Relaxed structures from a DFT study of these cases:
- tricarbonyl(1,3-cyclohexadiene)ruthenium adsorbed on a full inhibitor layer of acetylacetone (enol) (bound by Hacac + NH2* → C5H7O2* + NH3; 3.4 per nm²) on amorphous Si3N4 with 4.3 NH2 and 4.3 NH per nm²
- the reaction Ru(chd)(CO)3 → RuC9H8O3(NH2)* (in which the surface's Si-N bond parts, with what it took from the surface in brackets; Ru(chd)(CO)3 = tricarbonyl(1,3-cyclohexadiene)ruthenium) at a full inhibitor layer of acetylacetone (enol) (bound by Hacac + NH2* → C5H7O2* + NH3; 3.4 per nm²) on amorphous Si3N4 with 4.3 NH2 and 4.3 NH per nm²
- the reaction Ru(chd)(CO)3 → Ru(chd)(CO)2* + CO (Ru(chd)(CO)3 = tricarbonyl(1,3-cyclohexadiene)ruthenium) at a full inhibitor layer of acetylacetone (enol) (bound by Hacac + NH2* → C5H7O2* + NH3; 3.4 per nm²) on amorphous Si3N4 with 4.3 NH2 and 4.3 NH per nm²
- the reaction [C5H7O2]* + Ru(chd)(CO)3 → [C5H7O2]Ru(chd)(CO)2* + CO (Ru(chd)(CO)3 = tricarbonyl(1,3-cyclohexadiene)ruthenium) at a full inhibitor layer of acetylacetone (enol) (bound by Hacac + NH2* → C5H7O2* + NH3; 3.4 per nm²) on amorphous Si3N4 with 4.3 NH2 and 4.3 NH per nm²
- tricarbonyl(1,3-cyclohexadiene)ruthenium adsorbed on a full inhibitor layer of acetylacetone (enol) (bound by Hacac + NH2* → C5H7O2* + NH3; 3.4 per nm²), less one molecule per cell, on amorphous Si3N4 with 4.3 NH2 and 4.3 NH per nm²
- the reaction Ru(chd)(CO)3 → RuC9H8O3(NH2)* (in which the surface's Si-N bond parts, with what it took from the surface in brackets; Ru(chd)(CO)3 = tricarbonyl(1,3-cyclohexadiene)ruthenium) at a full inhibitor layer of acetylacetone (enol) (bound by Hacac + NH2* → C5H7O2* + NH3; 3.4 per nm²), less one molecule per cell, on amorphous Si3N4 with 4.3 NH2 and 4.3 NH per nm²
- the reaction [C5H7O2]* + Ru(chd)(CO)3 → [C5H7O2]Ru(chd)(CO)2* + CO (Ru(chd)(CO)3 = tricarbonyl(1,3-cyclohexadiene)ruthenium) at a full inhibitor layer of acetylacetone (enol) (bound by Hacac + NH2* → C5H7O2* + NH3; 3.4 per nm²), less one molecule per cell, on amorphous Si3N4 with 4.3 NH2 and 4.3 NH per nm²
- the reaction Ru(chd)(CO)3 → Ru(chd)(CO)2* + CO (Ru(chd)(CO)3 = tricarbonyl(1,3-cyclohexadiene)ruthenium) at a full inhibitor layer of acetylacetone (enol) (bound by Hacac + NH2* → C5H7O2* + NH3; 3.4 per nm²), less one molecule per cell, on amorphous Si3N4 with 4.3 NH2 and 4.3 NH per nm²

They can include metastable forms and reference structures, such as a clean host or a free molecule. Learned potentials proposed many of the starting structures, and made any amorphous part.

A slab (C28H56N42O10RuSi31), relaxed in r2SCAN+rVV10 with the first 39 atoms held:
168
Lattice="10.7284 0 0 0.5929 10.8538 0 0 0 30" pbc="T T F"
H 2.188 4.547 6
H 5.754 2.33 6.18
H 10.494 4.261 6.169
H 3.997 7.335 6.398
H 6.981 8.052 6.418
H 3.483 2.948 6.589
H 6.258 10.457 6.727
H 5.228 4.859 6.786
Si 1.007 4.577 6.898
H 1.956 8.568 7.009
H 10.335 1.802 7.178
N 3.734 6.919 7.282
Si 5.192 1.868 7.478
N 3.711 2.662 7.536
N 8.811 6.255 7.483
H 2.967 10.382 7.474
N 5.474 0.144 7.553
H 8.732 0.884 7.606
H 11.187 8.916 7.608
N 0.959 6.191 7.706
Si 7.428 7.49 7.714
N 8.138 0.096 7.828
Si 4.791 5.75 7.882
Si 2.231 7.385 7.867
N 10.335 8.554 8.019
N 1.193 3.546 8.275
Si 10.277 6.88 8.401
N 3.258 10.443 8.433
Si 10.619 2.415 8.501
N 6.178 6.616 8.522
Si 6.697 0.455 8.707
N 6.376 2.136 8.839
Si 2.889 3.427 8.774
Si 9.291 9.658 8.783
Si 8.696 4.95 8.914
N 7.897 8.588 8.904
N 9.094 3.269 8.985
N 3.942 4.813 9.137
N 2.371 7.853 9.543
N 0.544 1.132 9.549
Si 2.264 0.797 9.613
Si 3.489 9.264 9.637
Si 7.495 3.025 9.838
N 9.793 5.968 9.785
N 7.276 4.738 9.898
N 3.067 2.274 10.005
N 4.988 8.641 10.019
Si 6.647 8.921 10.043
Si 6.428 6.2 10.216
N 7.116 10.531 10.347
N 9.66 10.512 10.314
Si 3.933 5.098 10.824
N 3.429 10.571 10.807
Si 10.541 0.257 10.89
Si 1.969 7.073 11.107
N 7.049 7.587 11.093
N 5.016 6.291 11.244
N 2.316 5.342 11.324
N 7.774 2.429 11.447
Si 10.027 5.754 11.446
Si 8.442 10.347 11.514
Si 3.669 2.451 11.618
N 4.659 3.792 11.595
Si 4.712 7.955 11.633
N 0.978 9.687 11.639
N 11.109 7.056 11.734
N 10.518 4.107 11.767
N 3.043 7.989 12.14
N 4.755 1.269 12.196
N 10.504 1.364 12.243
Si 9.43 2.767 12.276
Si 1.415 4.227 12.335
Si 4.397 10.702 12.26
Si 10.656 8.566 12.43
N 8.973 8.863 12.37
Si 6.451 1.725 12.531
H 5.11 4.058 12.46
N 8.733 6.035 12.534
Si 7.934 7.518 12.522
N 2.23 2.708 12.599
N 5.294 9.28 12.604
N 7.418 0.39 12.917
Si 2.161 9.346 12.868
Si 1.283 1.369 13.194
H 8.53 5.279 13.186
N 2.954 10.831 13.315
H 5.317 9.081 13.608
O 6.235 2.872 13.719
H 7.734 10.653 13.693
N 9.04 3.272 13.847
H 3.62 6.057 13.805
O 1.165 4.849 13.886
O 6.998 7.597 13.912
N 0.891 8.745 13.884
H 3.773 4.315 14.114
H 9.757 3.746 14.394
H 6.205 5.244 14.449
H 8.517 2.675 14.468
C 3.442 5.266 14.54
H 1.04 7.995 14.549
O 0.685 1.627 14.715
H 9.057 0.849 14.922
C 1.999 5.176 14.873
O 5.578 0.289 15.022
C 6.316 3.187 15.013
H 9.323 8.513 15
H 9.276 6.752 15.061
O 4.411 8.15 15.058
C 7.374 7.707 15.194
C 6.601 4.628 15.257
H 7.683 4.781 15.303
H 4.029 5.48 15.427
H 10.579 10.339 15.436
H 2.95 2.768 15.493
C 8.832 7.66 15.473
H 3.161 1.042 15.718
C 9.238 0.203 15.78
C 5.802 0.939 16.046
C 1.174 1.672 15.957
O 10.01 4.766 16.048
C 2.629 1.921 16.099
C 6.173 2.335 16.059
C 1.556 5.43 16.133
C 5.03 7.952 16.103
H 8.905 10.551 16.05
H 6.194 4.952 16.212
C 6.469 7.831 16.2
H 9.026 7.694 16.542
C 10.936 5.307 16.65
H 2.311 5.756 16.836
C 9.729 0.975 16.963
C 0.339 1.491 17.014
H 6.304 2.788 17.034
H 2.903 2.092 17.138
H 6.884 7.812 17.2
H 3.229 8.057 17.262
H 5.831 10.18 17.336
C 5.682 0.313 17.411
C 4.277 7.806 17.407
H 6.685 0.245 17.847
H 4.364 6.774 17.765
O 8.957 1.046 17.943
H 0.721 1.71 18.004
C 10.723 5.899 18.021
H 11.023 6.951 18.026
H 5.095 0.948 18.079
H 4.708 8.432 18.191
H 9.682 5.802 18.318
O 7.453 4.59 18.713
H 0.629 5.391 18.752
C 8.026 3.655 19.088
Ru 8.91 2.174 19.822
C 10.588 2.96 20.023
H 8.187 10.469 20.104
O 0.865 3.456 20.326
H 10.627 10.442 20.586
C 8.043 0.365 20.749
H 6.26 1.618 20.92
C 9.44 0.376 21.041
C 7.312 1.501 21.15
C 8.133 2.521 21.777
H 7.643 3.471 21.972
C 9.903 0.849 22.406
H 0.243 1.068 22.367
C 9.113 2.091 22.853
H 9.781 0.037 23.133
H 9.792 2.92 23.063
H 8.57 1.891 23.785

A slab (C24H51N43O9RuSi31), relaxed in r2SCAN+rVV10 with the first 39 atoms held:
159
Lattice="10.7284 0 0 0.5929 10.8538 0 0 0 32.5" pbc="T T F"
H 2.188 4.547 6
H 5.754 2.33 6.18
H 10.494 4.261 6.169
H 3.997 7.335 6.398
H 6.981 8.052 6.418
H 3.483 2.948 6.589
H 6.258 10.457 6.727
H 5.228 4.859 6.786
Si 1.007 4.577 6.898
H 1.956 8.568 7.009
H 10.335 1.802 7.179
N 3.734 6.919 7.282
Si 5.192 1.868 7.478
N 3.711 2.662 7.536
N 8.811 6.255 7.483
H 2.967 10.382 7.474
N 5.474 0.144 7.553
H 8.732 0.884 7.606
H 11.187 8.916 7.608
N 0.959 6.191 7.706
Si 7.428 7.49 7.714
N 8.138 0.096 7.828
Si 4.791 5.75 7.882
Si 2.231 7.385 7.867
N 10.335 8.554 8.019
N 1.193 3.546 8.275
Si 10.277 6.88 8.401
N 3.258 10.443 8.433
Si 10.619 2.415 8.501
N 6.178 6.616 8.522
Si 6.697 0.455 8.707
N 6.376 2.136 8.839
Si 2.889 3.427 8.774
Si 9.291 9.658 8.783
Si 8.696 4.95 8.914
N 7.897 8.588 8.904
N 9.094 3.269 8.985
N 3.942 4.813 9.137
N 2.371 7.853 9.543
N 0.55 1.139 9.549
Si 2.268 0.797 9.614
Si 3.492 9.26 9.631
Si 7.498 3.024 9.844
N 9.778 5.978 9.791
N 7.275 4.739 9.896
N 3.068 2.271 10.01
N 4.988 8.624 10.002
Si 6.644 8.923 10.039
Si 6.426 6.196 10.217
N 7.107 10.535 10.338
N 9.652 10.545 10.297
Si 3.935 5.087 10.83
N 3.436 10.561 10.803
Si 10.536 0.269 10.879
Si 1.973 7.072 11.101
N 7.037 7.59 11.105
N 5.016 6.283 11.249
N 2.314 5.342 11.316
Si 10.017 5.764 11.448
N 7.789 2.449 11.458
Si 8.438 10.364 11.499
Si 3.658 2.45 11.633
N 4.644 3.787 11.609
Si 4.725 7.948 11.623
N 0.982 9.686 11.591
N 0.388 7.053 11.734
N 10.496 4.119 11.788
N 3.052 7.997 12.132
N 4.737 1.269 12.243
N 10.495 1.361 12.246
Si 9.425 2.767 12.291
Si 1.409 4.238 12.333
N 8.991 8.879 12.307
Si 4.382 10.708 12.259
Si 10.658 8.577 12.399
H 5.13 3.984 12.482
N 8.713 6.039 12.547
Si 7.961 7.547 12.515
Si 6.46 1.753 12.558
N 2.21 2.718 12.605
N 5.264 9.282 12.594
Si 2.151 9.362 12.831
N 7.388 0.37 12.9
Si 1.264 1.377 13.2
N 2.939 10.838 13.304
H 5.811 9.29 13.447
H 8.935 5.652 13.462
H 3.552 6.159 13.745
H 7.792 10.647 13.714
N 6.209 2.862 13.839
N 0.881 8.779 13.848
N 9.062 3.102 13.936
O 1.15 4.908 13.854
H 6.264 5.382 14.004
O 7.191 7.86 13.96
H 7.077 3.23 14.223
H 9.634 3.811 14.387
H 3.743 4.534 14.414
H 9.047 2.277 14.522
H 5.561 2.558 14.553
C 3.338 5.531 14.615
H 0.986 8.07 14.563
O 0.729 1.601 14.756
C 1.869 5.465 14.815
H 10.345 10.629 14.83
C 6.583 5.78 14.97
C 6.549 7.256 14.957
H 7.613 5.453 15.135
O 6.308 10.225 15.218
H 3.399 1.738 15.26
O 9.72 5.586 15.395
H 3.828 5.954 15.486
H 5.953 5.371 15.756
C 9.944 10.758 15.832
H 8.937 0.912 15.904
C 1.408 1.342 15.895
H 2.537 3.136 15.922
C 1.267 5.97 15.932
C 5.917 7.984 15.92
C 2.702 2.063 16.041
C 5.819 9.424 16.024
H 9.143 10.041 16.014
C 10.57 6.013 16.187
H 6.482 1.476 16.531
H 7.651 3.723 16.552
H 1.92 6.385 16.689
H 5.437 7.408 16.702
C 0.917 0.526 16.852
H 3.947 9.882 16.907
C 11.007 10.593 16.88
H 3.152 1.883 17.015
H 9.947 2.733 17.153
C 5.006 9.933 17.186
C 7.124 1.794 17.347
H 4.656 0.12 17.393
C 7.838 3.04 17.374
H 10.304 7.736 17.431
C 10.141 6.653 17.476
O 4.219 4.612 17.624
H 1.522 0.407 17.744
H 9.083 6.464 17.654
O 10.838 9.811 17.815
C 9.248 3.083 17.924
C 5.007 3.955 18.15
H 9.517 4.12 18.124
H 5.135 9.325 18.082
H 10.737 6.292 18.318
C 7.249 1.016 18.523
H 6.684 0.103 18.659
Ru 6.365 2.968 19.037
H 10.122 1.445 19.066
C 9.375 2.236 19.196
C 8.056 1.588 19.554
H 9.717 2.847 20.034
C 7.146 4.418 20.006
C 5.139 2.287 20.349
H 8.026 1.091 20.518
O 7.688 5.269 20.545
O 4.426 1.869 21.142

A slab (C24H51N43O9RuSi31), relaxed in r2SCAN+rVV10 with the first 39 atoms held:
159
Lattice="10.7284 0 0 0.5929 10.8538 0 0 0 32.5" pbc="T T F"
H 2.188 4.547 6
H 5.754 2.33 6.18
H 10.494 4.261 6.169
H 3.997 7.335 6.398
H 6.981 8.052 6.418
H 3.483 2.948 6.589
H 6.258 10.457 6.727
H 5.228 4.859 6.786
Si 1.007 4.577 6.898
H 1.956 8.568 7.009
H 10.335 1.802 7.179
N 3.734 6.919 7.282
Si 5.192 1.868 7.478
N 3.711 2.662 7.536
N 8.811 6.255 7.483
H 2.967 10.382 7.474
N 5.474 0.144 7.553
H 8.732 0.884 7.606
H 11.187 8.916 7.608
N 0.959 6.191 7.706
Si 7.428 7.49 7.714
N 8.138 0.096 7.828
Si 4.791 5.75 7.882
Si 2.231 7.385 7.867
N 10.335 8.554 8.019
N 1.193 3.546 8.275
Si 10.277 6.88 8.401
N 3.258 10.443 8.433
Si 10.619 2.415 8.501
N 6.178 6.616 8.522
Si 6.697 0.455 8.707
N 6.376 2.136 8.839
Si 2.889 3.427 8.774
Si 9.291 9.658 8.783
Si 8.696 4.95 8.914
N 7.897 8.588 8.904
N 9.094 3.269 8.985
N 3.942 4.813 9.137
N 2.371 7.853 9.543
Si 2.265 0.795 9.614
N 0.547 1.139 9.55
Si 3.491 9.26 9.631
Si 7.499 3.025 9.842
N 9.782 5.975 9.791
N 7.275 4.739 9.895
N 3.067 2.269 10.007
N 4.986 8.624 10.005
Si 6.644 8.921 10.04
Si 6.426 6.197 10.217
N 7.106 10.534 10.338
N 9.651 10.541 10.3
Si 3.934 5.09 10.828
N 3.431 10.56 10.803
Si 10.533 0.268 10.883
Si 1.969 7.075 11.104
N 7.043 7.586 11.1
N 2.313 5.344 11.31
N 5.016 6.285 11.251
Si 10.019 5.766 11.45
N 7.792 2.449 11.457
Si 8.436 10.358 11.501
Si 3.659 2.449 11.627
N 4.643 3.787 11.602
Si 4.717 7.949 11.626
N 0.978 9.687 11.598
N 0.386 7.057 11.74
N 10.5 4.123 11.799
N 3.046 7.996 12.14
N 4.737 1.266 12.236
N 10.494 1.364 12.249
Si 9.425 2.769 12.294
Si 1.417 4.239 12.33
N 8.983 8.876 12.315
Si 4.38 10.706 12.258
Si 10.652 8.58 12.41
Si 6.459 1.749 12.546
H 5.137 3.98 12.471
N 8.71 6.034 12.543
Si 7.955 7.54 12.518
N 2.213 2.717 12.6
N 5.267 9.282 12.591
Si 2.145 9.365 12.84
N 7.388 0.37 12.9
Si 1.266 1.379 13.201
N 2.938 10.84 13.307
H 8.93 5.641 13.455
H 5.778 9.281 13.468
H 7.781 10.646 13.712
N 6.204 2.863 13.819
O 1.194 4.922 13.849
H 3.673 6.116 13.776
N 9.059 3.115 13.942
N 0.87 8.794 13.861
O 7.172 7.83 13.956
H 6.299 5.322 14.067
H 7.07 3.237 14.202
H 3.772 4.443 14.33
H 9.67 3.8 14.38
H 9.035 2.291 14.53
H 5.557 2.548 14.529
C 3.419 5.442 14.601
H 0.977 8.088 14.578
O 0.722 1.62 14.751
C 1.949 5.446 14.801
H 10.23 10.839 14.914
C 6.656 5.743 15.009
C 6.573 7.218 14.977
H 7.699 5.444 15.13
O 6.243 10.182 15.208
H 3.395 1.708 15.271
O 9.817 5.665 15.413
H 3.928 5.78 15.499
H 6.083 5.328 15.837
C 9.277 0.014 15.941
C 1.388 1.397 15.904
H 2.564 3.161 15.857
C 1.381 5.974 15.923
C 5.931 7.936 15.937
C 2.7 2.091 16.028
C 5.798 9.375 16.031
H 8.815 0.992 16.116
H 9.114 10.098 16.096
C 10.692 6.051 16.2
H 6.673 2.735 16.412
H 2.056 6.353 16.679
H 5.489 7.359 16.739
C 0.884 0.622 16.888
H 8.649 4.276 16.877
C 10.981 10.679 16.936
H 3.13 1.95 17.016
H 4.417 0.09 17.249
H 4.003 9.482 17.192
C 5.03 9.858 17.234
C 7.205 2.702 17.355
C 10.307 6.662 17.515
H 10.457 7.748 17.482
C 8.304 3.558 17.612
H 9.257 6.471 17.724
H 1.498 0.511 17.774
O 10.852 9.871 17.854
O 3.76 4.533 18.123
H 5.476 9.474 18.155
H 5.841 1.37 18.336
H 10.936 6.291 18.327
C 4.849 4.351 18.449
C 6.778 1.903 18.461
H 8.139 0.292 18.816
C 8.816 3.482 18.948
Ru 6.658 4.075 18.977
C 6.933 5.965 19.093
H 9.928 1.677 19.214
H 9.543 4.239 19.226
O 7.07 7.099 19.204
C 7.808 1.207 19.322
C 9.005 2.128 19.598
H 7.343 0.887 20.256
H 9.153 2.259 20.671
C 6.42 3.72 20.839
O 6.319 3.445 21.945

A slab (C24H51N43O9RuSi31), relaxed in r2SCAN+rVV10 with the first 39 atoms held:
159
Lattice="10.7284 0 0 0.5929 10.8538 0 0 0 32.5" pbc="T T F"
H 2.188 4.547 6
H 5.754 2.33 6.18
H 10.494 4.261 6.169
H 3.997 7.335 6.398
H 6.981 8.052 6.418
H 3.483 2.948 6.589
H 6.258 10.457 6.727
H 5.228 4.859 6.786
Si 1.007 4.577 6.898
H 1.956 8.568 7.009
H 10.335 1.802 7.179
N 3.734 6.919 7.282
Si 5.192 1.868 7.478
N 3.711 2.662 7.536
N 8.811 6.255 7.483
H 2.967 10.382 7.474
N 5.474 0.144 7.553
H 8.732 0.884 7.606
H 11.187 8.916 7.608
N 0.959 6.191 7.706
Si 7.428 7.49 7.714
N 8.138 0.096 7.828
Si 4.791 5.75 7.882
Si 2.231 7.385 7.867
N 10.335 8.554 8.019
N 1.193 3.546 8.275
Si 10.277 6.88 8.401
N 3.258 10.443 8.433
Si 10.619 2.415 8.501
N 6.178 6.616 8.522
Si 6.697 0.455 8.707
N 6.376 2.136 8.839
Si 2.889 3.427 8.774
Si 9.291 9.658 8.783
Si 8.696 4.95 8.914
N 7.897 8.588 8.904
N 9.094 3.269 8.985
N 3.942 4.813 9.137
N 2.371 7.853 9.543
N 0.55 1.139 9.549
Si 2.268 0.797 9.614
Si 3.492 9.26 9.631
Si 7.498 3.024 9.844
N 9.778 5.978 9.791
N 7.275 4.739 9.896
N 3.068 2.271 10.01
N 4.988 8.624 10.002
Si 6.644 8.923 10.039
Si 6.426 6.196 10.217
N 7.107 10.535 10.338
N 9.652 10.545 10.297
Si 3.935 5.087 10.83
N 3.436 10.561 10.803
Si 10.536 0.268 10.879
Si 1.973 7.072 11.102
N 7.038 7.589 11.104
N 5.017 6.283 11.249
N 2.315 5.342 11.317
Si 10.017 5.764 11.448
N 7.789 2.449 11.458
Si 8.438 10.363 11.499
Si 3.658 2.45 11.633
N 4.644 3.787 11.609
Si 4.724 7.948 11.623
N 0.982 9.686 11.591
N 0.388 7.053 11.734
N 10.496 4.119 11.788
N 3.051 7.997 12.132
N 4.737 1.269 12.243
N 10.496 1.361 12.246
Si 9.425 2.767 12.291
Si 1.409 4.238 12.334
N 8.991 8.879 12.307
Si 4.382 10.708 12.259
Si 10.658 8.577 12.399
H 5.131 3.984 12.482
N 8.713 6.039 12.547
Si 7.961 7.546 12.515
Si 6.46 1.753 12.558
N 2.21 2.719 12.605
N 5.265 9.282 12.594
Si 2.151 9.362 12.831
N 7.389 0.37 12.9
Si 1.265 1.377 13.2
N 2.939 10.838 13.304
H 5.807 9.289 13.45
H 8.937 5.653 13.462
H 7.792 10.647 13.714
N 6.209 2.862 13.838
H 3.549 6.17 13.756
N 0.881 8.779 13.848
N 9.062 3.098 13.937
O 1.149 4.907 13.855
H 6.259 5.383 13.998
O 7.191 7.859 13.96
H 7.078 3.227 14.224
H 9.63 3.811 14.387
H 3.741 4.54 14.411
H 9.053 2.272 14.522
H 5.559 2.56 14.551
C 3.334 5.535 14.621
H 0.985 8.071 14.564
O 0.733 1.602 14.757
C 1.865 5.466 14.818
H 10.346 10.63 14.831
C 6.579 5.777 14.965
C 6.549 7.254 14.957
H 7.609 5.448 15.128
O 6.306 10.222 15.221
H 3.406 1.737 15.254
O 9.715 5.58 15.392
H 3.822 5.951 15.495
H 5.949 5.368 15.75
C 9.954 10.755 15.838
H 8.952 0.911 15.918
C 1.417 1.341 15.893
H 2.546 3.136 15.916
C 1.26 5.968 15.933
C 5.92 7.98 15.923
C 2.711 2.063 16.036
C 5.825 9.42 16.03
H 9.153 10.04 16.022
C 10.562 6.007 16.187
H 6.478 1.484 16.528
H 7.656 3.725 16.552
H 1.91 6.384 16.692
H 5.441 7.404 16.705
C 0.932 0.519 16.848
C 11.027 10.579 16.874
H 3.162 1.884 17.01
H 3.962 9.833 16.958
H 9.951 2.733 17.147
C 5.026 9.926 17.204
C 7.125 1.796 17.341
H 4.649 0.123 17.387
C 7.842 3.038 17.371
H 10.286 7.728 17.429
C 10.129 6.644 17.475
O 4.218 4.611 17.642
H 1.542 0.396 17.736
H 9.072 6.447 17.652
O 10.87 9.782 17.797
C 9.252 3.079 17.92
H 9.522 4.114 18.126
H 5.201 9.338 18.107
C 5.009 3.955 18.162
H 10.727 6.289 18.317
C 7.25 1.014 18.515
H 6.68 0.103 18.649
Ru 6.373 2.966 19.04
H 10.127 1.434 19.053
C 9.381 2.225 19.189
C 8.061 1.578 19.546
H 9.725 2.832 20.029
C 7.163 4.411 20.005
C 5.157 2.29 20.361
H 8.032 1.076 20.507
O 7.715 5.258 20.543
O 4.453 1.872 21.161

A slab (C24H51N43O9RuSi31), relaxed in r2SCAN+rVV10 with the first 39 atoms held:
159
Lattice="10.7284 0 0 0.5929 10.8538 0 0 0 32.5" pbc="T T F"
H 2.188 4.547 6
H 5.754 2.33 6.18
H 10.494 4.261 6.169
H 3.997 7.335 6.398
H 6.981 8.052 6.418
H 3.483 2.948 6.589
H 6.258 10.457 6.727
H 5.228 4.859 6.786
Si 1.007 4.577 6.898
H 1.956 8.568 7.009
H 10.335 1.802 7.179
N 3.734 6.919 7.282
Si 5.192 1.868 7.478
N 3.711 2.662 7.536
N 8.811 6.255 7.483
H 2.967 10.382 7.474
N 5.474 0.144 7.553
H 8.732 0.884 7.606
H 11.187 8.916 7.608
N 0.959 6.191 7.706
Si 7.428 7.49 7.714
N 8.138 0.096 7.828
Si 4.791 5.75 7.882
Si 2.231 7.385 7.867
N 10.335 8.554 8.019
N 1.193 3.546 8.275
Si 10.277 6.88 8.401
N 3.258 10.443 8.433
Si 10.619 2.415 8.501
N 6.178 6.616 8.522
Si 6.697 0.455 8.707
N 6.376 2.136 8.839
Si 2.889 3.427 8.774
Si 9.291 9.658 8.783
Si 8.696 4.95 8.914
N 7.897 8.588 8.904
N 9.094 3.269 8.985
N 3.942 4.813 9.137
N 2.371 7.853 9.543
Si 2.264 0.799 9.619
N 0.542 1.15 9.575
Si 3.486 9.264 9.636
N 9.791 5.963 9.781
Si 7.496 3.024 9.854
N 7.274 4.737 9.896
N 3.073 2.274 10.011
N 4.986 8.635 10.009
Si 6.643 8.918 10.035
Si 6.426 6.197 10.212
N 7.1 10.53 10.345
N 9.645 10.539 10.318
Si 3.935 5.091 10.82
N 3.445 10.572 10.801
Si 10.527 0.279 10.914
Si 1.969 7.067 11.093
N 7.04 7.585 11.085
N 5.016 6.284 11.24
N 2.317 5.336 11.301
Si 10.028 5.755 11.441
N 7.778 2.46 11.488
Si 8.423 10.342 11.511
Si 3.659 2.442 11.634
N 4.655 3.783 11.603
Si 4.709 7.95 11.617
N 0.974 9.691 11.605
N 11.107 7.058 11.703
N 10.525 4.114 11.779
N 3.04 7.988 12.122
N 4.747 1.272 12.254
N 10.489 1.363 12.308
Si 9.439 2.789 12.311
Si 1.427 4.236 12.331
Si 4.392 10.694 12.262
Si 10.645 8.567 12.393
N 8.961 8.857 12.351
H 5.111 4.071 12.457
N 8.728 6.034 12.52
Si 7.922 7.512 12.516
Si 6.463 1.752 12.597
N 2.21 2.703 12.606
N 5.28 9.263 12.616
Si 2.147 9.343 12.844
N 7.396 0.37 12.916
H 8.576 5.312 13.222
Si 1.278 1.356 13.256
N 2.947 10.814 13.298
H 5.225 9.022 13.611
H 3.741 6.283 13.672
H 7.821 10.636 13.722
O 1.234 4.956 13.845
N 0.869 8.74 13.833
N 9.051 3.344 13.875
H 3.765 4.53 13.928
O 6.969 7.558 13.896
N 6.281 2.727 14.045
H 6.819 3.585 14.092
H 5.331 2.874 14.362
H 9.761 3.873 14.383
C 3.522 5.49 14.385
H 8.589 2.738 14.54
H 0.993 8.02 14.533
C 2.077 5.476 14.735
H 3.371 2.366 14.844
O 0.835 1.501 14.859
H 9.288 6.887 14.987
O 4.689 0.192 15.124
H 8.986 0.829 15.147
O 4.334 8.19 15.133
H 9.265 8.654 15.063
C 7.342 7.749 15.173
H 4.14 5.633 15.267
C 8.801 7.743 15.457
H 2.336 3.576 15.594
C 2.784 2.599 15.734
H 11.209 10.17 15.711
C 1.702 1.602 15.914
O 10.205 4.927 15.987
C 1.635 5.898 15.953
H 7.662 10.381 16.037
C 8.649 0.959 16.172
C 6.452 7.939 16.181
C 5.011 8.032 16.154
C 5.108 10.837 16.222
H 8.98 7.7 16.528
H 1.576 9.06 16.471
Ru 7.06 2.43 16.646
H 3.435 2.635 16.6
H 9.935 2.672 16.626
C 0.355 5.58 16.551
H 2.382 6.339 16.598
C 7.557 0.226 16.708
C 0.758 9.76 16.676
C 7.206 4.273 16.92
C 9.162 2.001 16.97
C 1.579 0.98 17.106
H 10.66 9.22 17.132
H 6.898 7.979 17.165
O 7.356 5.349 17.314
C 4.356 7.94 17.51
H 3.305 8.213 17.453
C 1.281 10.792 17.619
C 5.532 2.3 17.719
H 2.275 1.329 17.862
H 4.457 6.921 17.899
C 10.9 6.012 17.985
C 8.453 2.162 18.222
H 0.549 7.022 18.159
H 4.859 8.598 18.221
C 8.155 10.672 18.168
H 9.85 5.94 18.263
H 8.763 9.767 18.295
H 7.138 10.408 18.469
O 4.787 2.206 18.6
H 0.748 5.343 18.632
H 8.702 3.05 18.798
O 1.084 10.706 18.824
C 8.117 0.946 19.054
H 9.022 0.618 19.574
H 7.39 1.228 19.818
